Relaxed structures from a DFT study of Si on N's site at the top of the slip by 1/2[1-10] on (110) in TiN (Fm-3m)

They can include metastable forms and reference structures, such as a clean host or a free molecule. Learned potentials proposed many of the starting structures, and made any amorphous part.

A guest at one site (N59SiTi60), relaxed in r2SCAN with the slip held:
120
Lattice="5.9855 -4.2324 0 5.9855 4.2324 0 0 -2.1162 22.8036" pbc="T T T"
Ti 4.489 -2.116 0.787
Ti 7.482 -2.116 0.793
N 1.496 0 0.788
N 4.489 0 0.79
N 7.482 0 0.789
N 10.475 0 0.79
Ti 4.49 2.116 0.787
Ti 7.482 2.116 0.792
Ti 5.988 -4.234 2.282
N 2.995 -2.116 2.276
N 5.983 -2.116 2.276
N 8.981 -2.116 2.276
Ti 2.99 -0.001 2.282
Ti 5.987 0.001 2.282
Ti 8.977 0.001 2.282
N 5.984 2.116 2.276
Ti 7.482 -2.116 3.746
Ti 7.482 2.116 3.749
Ti 4.49 -2.116 3.755
N 1.496 -0.001 3.761
N 4.489 0 3.761
N 7.482 0.001 3.76
N 10.475 0 3.761
Ti 4.488 2.116 3.755
Ti 5.987 -4.234 5.242
N 2.987 -2.116 5.244
N 5.973 -2.116 5.238
N 8.99 -2.116 5.238
Ti 2.992 -0.002 5.242
Ti 5.988 0.001 5.242
Ti 8.976 0.001 5.242
N 5.991 2.116 5.244
Ti 7.482 -2.117 6.67
N 1.496 -0.005 6.73
N 4.489 0 6.732
N 7.482 0.005 6.73
N 10.475 0 6.732
Ti 7.482 2.116 6.739
Ti 4.478 -2.116 6.755
Ti 4.5 2.116 6.755
N 5.916 -2.116 8.185
N 9.047 -2.116 8.185
Ti 5.974 0.027 8.249
Ti 8.99 0.027 8.249
Ti 5.973 -4.259 8.25
N 3.007 -2.116 8.278
Ti 3.005 -0.026 8.25
N 5.971 2.116 8.278
Ti 7.482 -2.115 9.328
N 1.496 -0.039 9.626
N 7.482 0.038 9.627
Ti 7.482 2.116 9.639
Ti 4.519 -2.116 9.724
N 4.489 -0.001 9.717
N 10.475 -0.001 9.717
Ti 4.46 2.117 9.724
Si 7.482 -2.116 11.517
Ti 4.489 -4.233 11.736
N 1.496 -2.116 11.686
N 4.436 -2.116 11.739
Ti 1.496 -0.159 11.729
Ti 4.489 -0.001 11.736
Ti 7.482 0.159 11.73
N 4.542 2.117 11.739
N 5.979 -4.251 13.162
Ti 3.006 -2.117 13.182
N 3 -0.019 13.162
N 5.979 0.019 13.162
N 8.985 0.019 13.162
Ti 5.972 2.115 13.182
Ti 5.933 -2.116 13.268
Ti 9.031 -2.116 13.268
Ti 4.489 -4.232 14.66
Ti 7.482 -4.239 14.661
N 1.496 -2.116 14.682
N 4.467 -2.116 14.703
N 7.482 -2.116 14.694
N 10.496 -2.116 14.703
Ti 4.489 0 14.66
Ti 7.482 0.006 14.662
N 5.985 -4.232 16.163
Ti 2.987 -2.116 16.179
Ti 5.996 -2.116 16.176
Ti 8.968 -2.116 16.176
N 2.993 0.001 16.163
N 5.985 -0.001 16.163
N 8.979 -0.001 16.163
Ti 5.991 2.117 16.179
Ti 4.489 -4.232 17.662
Ti 7.482 -4.237 17.662
N 1.496 -2.116 17.658
N 4.489 -2.116 17.655
N 7.482 -2.116 17.66
N 10.475 -2.116 17.655
Ti 4.489 0 17.662
Ti 7.482 0.004 17.662
N 5.986 -4.233 19.138
Ti 2.991 -2.116 19.135
Ti 5.982 -2.116 19.132
Ti 8.982 -2.116 19.132
N 2.992 -0.001 19.138
N 5.986 0 19.138
N 8.978 0 19.138
Ti 5.987 2.117 19.135
Ti 4.489 -4.232 20.622
Ti 7.482 -4.229 20.623
N 1.496 -2.116 20.625
N 4.49 -2.116 20.625
N 7.482 -2.116 20.624
N 10.474 -2.116 20.625
Ti 4.489 0 20.622
Ti 7.482 -0.003 20.624
N 5.986 -4.232 22.109
Ti 2.992 -2.116 22.108
Ti 5.985 -2.116 22.11
Ti 8.979 -2.116 22.11
N 2.992 0 22.109
N 5.986 0 22.109
N 8.978 0 22.109
Ti 5.986 2.116 22.108

A guest at one site (N59SiTi60), relaxed in r2SCAN with the slip held:
120
Lattice="5.9855 -4.2324 0 5.9855 4.2324 0 0 -2.1162 22.8036" pbc="T T T"
Ti 4.492 -2.117 0.8
Ti 7.481 -2.116 0.801
N 1.497 0 0.799
N 4.488 0 0.8
N 7.482 0 0.8
N 10.473 0 0.799
Ti 4.489 2.118 0.798
Ti 7.482 2.116 0.801
Ti 5.987 -4.234 2.292
N 2.991 -2.116 2.284
N 5.985 -2.116 2.284
N 8.979 -2.117 2.286
Ti 2.993 -0.002 2.289
Ti 5.984 0.001 2.294
Ti 8.98 0.002 2.291
N 5.985 2.116 2.283
Ti 4.486 -2.116 3.756
Ti 7.479 -2.116 3.754
N 1.497 -0.001 3.767
N 4.489 0 3.768
N 7.483 0.001 3.766
N 10.475 0.001 3.767
Ti 4.494 2.116 3.757
Ti 7.481 2.116 3.762
Ti 5.985 -4.236 5.245
N 2.991 -2.116 5.248
N 5.979 -2.116 5.247
N 8.987 -2.116 5.246
Ti 2.991 0.004 5.244
Ti 5.989 0.003 5.244
Ti 8.976 -0.005 5.244
N 5.986 2.116 5.254
Ti 4.482 -2.114 6.749
Ti 7.484 -2.117 6.716
N 1.497 -0.004 6.734
N 4.488 0.001 6.736
N 7.482 0.004 6.734
N 10.473 -0.001 6.736
Ti 7.484 2.117 6.744
Ti 4.495 2.115 6.751
N 5.919 -2.116 8.179
N 9.015 -2.116 8.194
Ti 2.997 -0.033 8.248
Ti 8.984 0.033 8.246
Ti 5.982 -4.244 8.254
N 3.018 -2.116 8.269
Ti 5.982 0.012 8.253
N 5.986 2.116 8.267
Ti 7.462 -2.114 9.416
N 1.483 -0.032 9.643
N 7.468 0.031 9.642
Ti 7.495 2.116 9.645
Ti 4.528 -2.117 9.705
N 4.511 0.005 9.7
N 10.496 -0.006 9.701
Ti 4.44 2.117 9.67
Si 8.455 -2.117 11.397
N 4.314 -2.116 11.695
Ti 1.419 -0.108 11.693
Ti 4.331 -0.026 11.719
Ti 10.313 0.026 11.718
Ti 7.405 0.108 11.691
N 7.349 2.116 11.677
N 10.283 -2.116 11.794
N 5.957 -4.227 13.107
Ti 6.023 -2.116 13.104
N 5.957 -0.006 13.107
Ti 3.017 -2.116 13.203
N 2.979 -0.036 13.246
N 8.964 0.036 13.247
Ti 5.953 2.115 13.158
Ti 9.033 -2.117 13.56
Ti 4.509 -4.193 14.669
Ti 7.462 -4.244 14.67
N 1.466 -2.116 14.67
N 4.502 -2.116 14.655
N 7.43 -2.116 14.72
Ti 4.508 -0.04 14.67
Ti 7.463 0.012 14.67
N 10.545 -2.115 14.78
N 5.986 -4.231 16.181
Ti 2.975 -2.115 16.201
Ti 5.994 -2.117 16.16
Ti 8.972 -2.117 16.239
N 2.998 -0.006 16.18
N 5.987 -0.001 16.181
N 8.983 0.007 16.18
Ti 5.99 2.117 16.182
Ti 4.489 -4.225 17.68
Ti 7.48 -4.237 17.676
N 1.504 -2.116 17.671
N 4.49 -2.116 17.661
N 7.47 -2.116 17.678
N 10.484 -2.117 17.684
Ti 4.49 -0.007 17.68
Ti 7.48 0.004 17.677
Ti 5.981 -2.117 19.148
Ti 5.997 2.117 19.148
N 5.983 -4.232 19.153
Ti 2.995 -2.116 19.152
Ti 8.979 -2.116 19.154
N 2.99 -0.001 19.151
N 5.983 0 19.153
N 8.976 0.001 19.151
Ti 4.488 -4.233 20.635
Ti 7.483 -4.231 20.632
N 1.495 -2.117 20.64
N 4.491 -2.116 20.638
N 7.479 -2.116 20.638
N 10.477 -2.116 20.636
Ti 4.489 0 20.636
Ti 7.482 -0.001 20.632
N 5.988 -4.232 22.119
Ti 2.992 -2.115 22.116
Ti 5.983 -2.116 22.124
Ti 8.978 -2.117 22.119
N 2.993 0 22.12
N 5.987 0 22.12
N 8.979 0 22.12
Ti 5.985 2.116 22.124

A guest at one site (N59SiTi60), relaxed in r2SCAN with the slip held:
120
Lattice="5.9855 -4.2324 0 5.9855 4.2324 0 0 -2.1162 22.8036" pbc="T T T"
Ti 4.49 -2.115 0.801
Ti 7.481 -2.115 0.802
N 1.496 0 0.801
N 4.49 0 0.802
N 7.481 0 0.802
N 10.475 0 0.801
Ti 4.489 2.115 0.802
Ti 7.482 2.115 0.802
Ti 5.985 -4.232 2.3
N 2.993 -2.116 2.292
N 5.985 -2.116 2.292
N 8.978 -2.116 2.292
Ti 2.99 0 2.297
Ti 5.985 0 2.304
Ti 8.98 0 2.297
N 5.985 2.117 2.29
Ti 4.488 -2.117 3.771
Ti 7.483 -2.117 3.771
N 1.497 0 3.778
N 4.49 0 3.776
N 7.481 0 3.776
N 10.474 0 3.778
Ti 4.491 2.117 3.77
Ti 7.48 2.117 3.77
Ti 5.986 -4.232 5.254
N 2.993 -2.116 5.268
N 5.985 -2.117 5.268
N 8.978 -2.116 5.268
Ti 2.998 0 5.251
Ti 5.985 0 5.265
Ti 8.973 0 5.251
N 5.985 2.117 5.269
N 1.497 0 6.747
N 10.475 0 6.747
Ti 4.49 -2.119 6.767
Ti 7.481 -2.119 6.767
N 4.491 0 6.75
N 7.48 0 6.75
Ti 4.49 2.12 6.766
Ti 7.481 2.12 6.766
Ti 2.999 0 8.241
Ti 8.972 0 8.241
Ti 5.985 -4.232 8.272
N 2.993 -2.116 8.264
N 5.985 -2.113 8.275
N 8.978 -2.116 8.264
Ti 5.985 0 8.258
N 5.985 2.113 8.275
N 1.499 -0.001 9.629
N 10.472 0 9.629
Ti 4.482 -2.092 9.667
Ti 7.489 -2.092 9.668
N 4.491 0 9.686
N 7.48 0 9.686
Ti 4.481 2.093 9.667
Ti 7.489 2.093 9.667
Ti 1.8 -0.001 11.566
Ti 10.171 -0.001 11.566
N 1.543 -2.126 11.667
N 4.442 -2.106 11.667
N 7.529 -2.106 11.667
N 10.428 -2.126 11.667
Ti 4.492 0 11.68
Ti 7.479 0 11.679
Si 5.986 -4.233 12.929
Ti 2.994 -2.116 13.144
Ti 8.977 -2.116 13.144
N 5.985 0 13.123
Ti 5.986 -1.97 13.155
N 3.055 0 13.179
N 8.916 0 13.179
Ti 5.985 1.97 13.156
Ti 4.436 -4.231 14.71
Ti 7.535 -4.232 14.711
N 1.498 -2.127 14.666
N 4.487 -2.104 14.666
N 7.484 -2.104 14.666
N 10.473 -2.128 14.666
Ti 4.473 -0.001 14.657
Ti 7.497 0 14.657
N 5.985 -4.233 16.166
Ti 2.992 -2.116 16.152
Ti 5.986 -2.12 16.168
Ti 8.979 -2.116 16.152
N 3.015 0 16.183
N 5.986 0 16.162
N 8.956 0 16.183
Ti 5.985 2.12 16.169
Ti 4.498 -4.232 17.658
Ti 7.473 -4.232 17.658
N 1.497 -2.115 17.65
N 4.488 -2.117 17.651
N 7.483 -2.117 17.651
N 10.473 -2.115 17.65
Ti 4.497 0 17.674
Ti 7.474 0 17.674
N 5.985 -4.232 19.141
Ti 2.993 -2.116 19.13
Ti 5.985 -2.114 19.141
Ti 8.978 -2.116 19.13
N 2.99 0 19.144
N 5.986 0 19.145
N 8.981 0 19.144
Ti 5.986 2.115 19.14
Ti 4.488 -4.232 20.631
Ti 7.483 -4.232 20.631
N 1.497 -2.117 20.631
N 4.488 -2.116 20.63
N 7.483 -2.116 20.631
N 10.474 -2.117 20.631
Ti 4.495 0 20.63
Ti 7.476 0 20.63
N 5.985 -4.232 22.116
Ti 2.993 -2.116 22.115
Ti 5.985 -2.118 22.119
Ti 8.978 -2.116 22.115
N 2.993 0 22.117
N 5.985 0 22.119
N 8.978 0 22.117
Ti 5.985 2.118 22.12

A guest at one site (N59SiTi60), relaxed in r2SCAN with the slip held:
120
Lattice="5.9855 -4.2324 0 5.9855 4.2324 0 0 -2.1162 22.8036" pbc="T T T"
Ti 4.488 -2.116 0.808
Ti 7.482 -2.116 0.814
N 1.496 0 0.812
N 4.49 0 0.813
N 7.482 0 0.811
N 10.474 0 0.813
Ti 4.49 2.116 0.809
Ti 7.482 2.116 0.814
Ti 5.987 -4.233 2.308
N 2.993 -2.116 2.302
N 5.986 -2.116 2.301
N 8.978 -2.116 2.301
Ti 2.991 0 2.309
Ti 5.986 0 2.309
Ti 8.978 0 2.31
N 5.985 2.116 2.302
Ti 4.49 -2.116 3.779
Ti 7.482 -2.115 3.784
N 1.496 0 3.787
N 4.489 0 3.788
N 7.482 0 3.787
N 10.475 0 3.788
Ti 4.489 2.116 3.778
Ti 7.482 2.115 3.782
Ti 5.986 -4.233 5.269
N 2.992 -2.116 5.277
N 5.985 -2.116 5.277
N 8.979 -2.116 5.277
Ti 2.991 -0.001 5.269
Ti 5.987 0.001 5.269
Ti 8.976 0 5.269
N 5.985 2.116 5.277
Ti 4.489 -2.116 6.769
Ti 7.482 -2.117 6.771
N 1.496 0 6.76
N 4.489 0 6.76
N 7.482 0 6.76
N 10.475 0 6.76
Ti 4.489 2.116 6.769
Ti 7.482 2.117 6.777
Ti 5.989 -4.232 8.264
N 2.988 -2.116 8.275
N 5.988 -2.116 8.273
N 8.976 -2.116 8.273
Ti 2.99 0.001 8.265
Ti 5.988 0 8.264
Ti 8.975 0 8.264
N 5.99 2.116 8.275
Ti 4.482 -2.115 9.649
Ti 4.496 2.117 9.65
Ti 7.482 -2.116 9.664
N 1.496 -0.004 9.692
N 4.49 0 9.675
N 7.482 0.003 9.691
N 10.473 0 9.674
Ti 7.482 2.116 9.678
N 4.415 -2.116 11.621
N 7.482 -2.115 11.633
N 4.563 2.116 11.621
Ti 7.482 -4.252 11.687
Ti 4.49 -4.233 11.665
N 1.496 -2.116 11.678
Ti 4.489 -0.001 11.665
Ti 7.482 0.019 11.688
Ti 5.913 -2.116 12.954
Ti 9.052 -2.116 12.953
N 5.972 -4.248 13.071
Ti 3.001 -2.117 13.102
N 3.006 -0.017 13.071
N 5.972 0.017 13.071
N 8.992 0.017 13.071
Ti 5.977 2.115 13.102
Ti 7.481 -4.369 14.617
Ti 4.489 -4.232 14.608
N 1.496 -2.116 14.639
N 4.46 -2.116 14.632
Si 7.482 -2.116 14.627
N 10.504 -2.116 14.632
Ti 4.488 -0.001 14.609
Ti 7.482 0.137 14.618
N 5.964 -4.252 16.156
Ti 2.989 -2.115 16.162
N 3.014 -0.02 16.156
N 5.965 0.02 16.156
N 8.999 0.02 16.156
Ti 5.989 2.117 16.162
Ti 5.88 -2.117 16.254
Ti 9.085 -2.117 16.253
Ti 4.489 -4.232 17.665
Ti 7.482 -4.233 17.658
N 1.496 -2.116 17.652
N 4.451 -2.116 17.692
N 7.482 -2.116 17.674
N 10.512 -2.116 17.692
Ti 4.49 0 17.665
Ti 7.482 0 17.658
N 5.988 -4.229 19.147
Ti 2.987 -2.116 19.145
N 2.99 0.003 19.147
N 5.988 -0.003 19.148
N 8.975 -0.003 19.147
Ti 5.992 2.116 19.144
Ti 5.992 -2.116 19.155
Ti 8.971 -2.116 19.155
Ti 4.489 -4.233 20.639
Ti 7.482 -4.233 20.643
N 1.496 -2.116 20.646
N 4.486 -2.116 20.645
N 7.482 -2.116 20.644
N 10.477 -2.116 20.645
Ti 4.489 0 20.639
Ti 7.482 0 20.644
N 5.986 -4.233 22.129
Ti 2.993 -2.116 22.133
Ti 5.983 -2.117 22.129
Ti 8.981 -2.117 22.129
N 2.993 -0.001 22.129
N 5.985 0.001 22.128
N 8.978 0.001 22.128
Ti 5.985 2.117 22.133

A guest at one site (N59SiTi60), relaxed in r2SCAN with the slip held:
120
Lattice="5.9855 -4.2324 0 5.9855 4.2324 0 0 -2.1162 22.8036" pbc="T T T"
Ti 4.489 -2.116 0.84
Ti 7.482 -2.12 0.831
N 1.496 0 0.831
Ti 4.489 2.116 0.841
Ti 7.482 2.119 0.831
N 4.451 0 0.874
N 7.482 0 0.858
N 10.513 0 0.874
Ti 5.991 -4.232 2.344
N 2.99 -2.119 2.332
N 5.988 -2.114 2.332
N 8.975 -2.114 2.332
Ti 2.988 0 2.344
Ti 5.991 0 2.349
Ti 8.973 0 2.35
N 5.988 2.114 2.332
Ti 4.489 -2.116 3.814
Ti 7.482 -2.114 3.816
N 1.496 0 3.826
N 4.487 0 3.825
N 7.482 0 3.825
N 10.477 0 3.825
Ti 4.49 2.116 3.814
Ti 7.482 2.115 3.815
Ti 5.987 -4.232 5.307
N 2.993 -2.115 5.312
N 5.986 -2.117 5.312
N 8.978 -2.117 5.312
Ti 2.992 0 5.307
Ti 5.982 -0.001 5.303
Ti 8.982 -0.001 5.303
N 5.986 2.117 5.312
Ti 4.489 -2.116 6.806
Ti 7.482 -2.115 6.808
N 1.496 0 6.794
N 4.49 0 6.795
N 7.482 0 6.793
N 10.474 0 6.795
Ti 4.489 2.116 6.806
Ti 7.482 2.115 6.808
Ti 5.987 -4.232 8.297
N 2.992 -2.116 8.31
N 5.985 -2.116 8.31
N 8.978 -2.116 8.31
Ti 2.991 0 8.297
Ti 5.985 0 8.299
Ti 8.979 0 8.299
N 5.985 2.116 8.31
Ti 4.489 -2.116 9.697
Ti 7.482 -2.115 9.699
N 1.496 0 9.715
N 4.489 0 9.714
N 7.482 0 9.715
N 10.475 0 9.714
Ti 4.489 2.116 9.697
Ti 7.482 2.116 9.699
Ti 4.49 -4.233 11.7
Ti 7.482 -4.232 11.699
N 1.496 -2.115 11.682
N 4.49 -2.116 11.683
N 7.482 -2.116 11.684
N 10.473 -2.116 11.683
Ti 4.489 0 11.7
Ti 7.482 -0.001 11.7
N 5.985 -4.233 13.089
Ti 2.992 -2.117 13.095
Ti 5.983 -2.116 13.099
Ti 8.981 -2.116 13.099
N 2.993 0 13.089
N 5.985 0 13.089
N 8.979 0.001 13.089
Ti 5.985 2.116 13.096
Ti 4.489 -4.232 14.59
Ti 7.482 -4.234 14.589
N 1.496 -2.116 14.599
N 4.487 -2.116 14.601
N 7.482 -2.117 14.602
N 10.477 -2.116 14.601
Ti 4.489 -0.001 14.59
Ti 7.482 0.001 14.589
N 5.989 -4.23 16.09
Ti 2.987 -2.117 16.094
Ti 5.991 -2.116 16.088
Ti 8.974 -2.116 16.088
N 2.99 0.002 16.09
N 5.989 -0.002 16.09
N 8.975 -0.002 16.09
Ti 5.992 2.116 16.094
N 4.449 -2.116 17.548
N 10.515 -2.116 17.548
Ti 4.489 -4.232 17.59
Ti 7.482 -4.235 17.601
N 1.497 -2.117 17.593
N 7.482 -2.116 17.565
Ti 4.489 0 17.59
Ti 7.482 0.002 17.601
Ti 5.884 -2.117 18.98
Ti 9.08 -2.116 18.98
N 5.968 -4.25 19.082
Ti 2.996 -2.116 19.08
N 3.01 -0.018 19.082
N 5.969 0.018 19.082
N 8.995 0.018 19.082
Ti 5.983 2.117 19.08
Ti 7.481 -4.373 20.615
Ti 4.489 -4.233 20.613
N 1.496 -2.116 20.615
N 4.456 -2.116 20.614
Si 7.482 -2.116 20.61
N 10.508 -2.116 20.614
Ti 4.489 0 20.612
Ti 7.482 0.14 20.616
N 5.969 -4.251 22.143
Ti 2.996 -2.116 22.14
N 3.01 -0.018 22.143
N 5.968 0.018 22.143
N 8.996 0.018 22.143
Ti 5.983 2.116 22.14
Ti 5.885 -2.116 22.235
Ti 9.079 -2.116 22.236

A guest at one site (N59SiTi60), relaxed in r2SCAN with the slip held:
120
Lattice="5.9855 -4.2324 0 5.9855 4.2324 0 0 -2.1162 22.8036" pbc="T T T"
N 1.514 -0.018 0.825
N 4.471 0.018 0.825
N 7.499 0.017 0.825
N 10.457 -0.018 0.825
Ti 4.487 2.116 0.821
Ti 7.483 2.116 0.821
Ti 4.383 -2.116 0.918
Ti 7.588 -2.116 0.917
Ti 5.986 -4.233 2.327
N 5.986 -2.116 2.346
Ti 2.993 0 2.335
Ti 5.986 0 2.327
Ti 8.978 0 2.335
N 5.986 2.116 2.318
N 2.955 -2.116 2.363
N 9.016 -2.116 2.363
Ti 4.494 -2.116 3.82
Ti 7.476 -2.116 3.82
N 1.494 0.003 3.816
N 4.492 -0.003 3.816
N 7.479 -0.003 3.816
N 10.477 0.003 3.816
Ti 4.495 2.116 3.814
Ti 7.476 2.116 3.815
Ti 5.985 -4.233 5.303
N 2.991 -2.116 5.314
N 5.986 -2.116 5.312
N 8.98 -2.116 5.313
Ti 2.993 0 5.299
Ti 5.986 0 5.303
Ti 8.978 0 5.3
N 5.986 2.116 5.315
Ti 4.487 -2.116 6.807
Ti 7.483 -2.116 6.807
N 1.496 -0.001 6.792
N 4.489 0.001 6.792
N 7.482 0.001 6.792
N 10.474 -0.001 6.792
Ti 4.49 2.116 6.81
Ti 7.481 2.116 6.81
Ti 5.985 -4.233 8.297
N 2.992 -2.116 8.31
N 5.985 -2.116 8.308
N 8.978 -2.116 8.31
Ti 2.993 0 8.294
Ti 5.985 0.001 8.298
Ti 8.977 0 8.293
N 5.985 2.116 8.308
Ti 4.489 -2.117 9.697
Ti 7.482 -2.117 9.697
N 1.496 0 9.713
N 4.489 0 9.713
N 7.482 0 9.713
N 10.475 0 9.713
Ti 4.49 2.117 9.698
Ti 7.481 2.117 9.698
Ti 4.489 -4.231 11.698
Ti 7.482 -4.231 11.698
N 1.497 -2.116 11.682
N 4.49 -2.116 11.683
N 7.481 -2.116 11.683
N 10.474 -2.116 11.682
Ti 4.49 -0.001 11.697
Ti 7.481 -0.001 11.697
N 5.985 -4.232 13.088
Ti 2.992 -2.116 13.102
Ti 5.985 -2.115 13.098
Ti 8.979 -2.116 13.102
N 2.993 0 13.085
N 5.985 0 13.087
N 8.978 0 13.085
Ti 5.985 2.115 13.098
Ti 4.488 -4.233 14.588
Ti 7.483 -4.233 14.588
N 1.497 -2.117 14.603
N 4.489 -2.115 14.603
N 7.482 -2.115 14.603
N 10.474 -2.117 14.603
Ti 4.49 0 14.585
Ti 7.481 0 14.585
N 5.985 -4.233 16.083
Ti 2.992 -2.116 16.096
Ti 5.985 -2.116 16.093
Ti 8.979 -2.116 16.096
N 2.995 0 16.082
N 5.985 0 16.081
N 8.976 0 16.082
Ti 5.986 2.116 16.093
Ti 4.494 -4.232 17.575
Ti 7.476 -4.232 17.575
N 1.494 -2.113 17.579
N 4.492 -2.119 17.579
N 7.479 -2.119 17.579
N 10.477 -2.113 17.579
Ti 4.495 0 17.581
Ti 7.476 0 17.581
N 5.986 -4.232 19.05
N 3.03 0 19.033
N 8.941 0 19.032
Ti 2.992 -2.115 19.06
Ti 5.985 -2.116 19.069
Ti 8.978 -2.117 19.06
N 5.985 0 19.077
Ti 5.985 2.116 19.069
Ti 4.383 -4.232 20.478
Ti 7.588 -4.232 20.479
N 1.514 -2.134 20.571
N 4.471 -2.099 20.57
N 7.5 -2.098 20.57
N 10.457 -2.134 20.571
Ti 4.487 0 20.575
Ti 7.483 0 20.573
Si 5.985 -4.232 22.099
Ti 2.993 -2.117 22.1
Ti 8.978 -2.115 22.099
Ti 5.986 -1.974 22.099
N 3.027 0 22.1
N 5.985 0 22.099
N 8.944 0 22.099
Ti 5.985 1.974 22.101
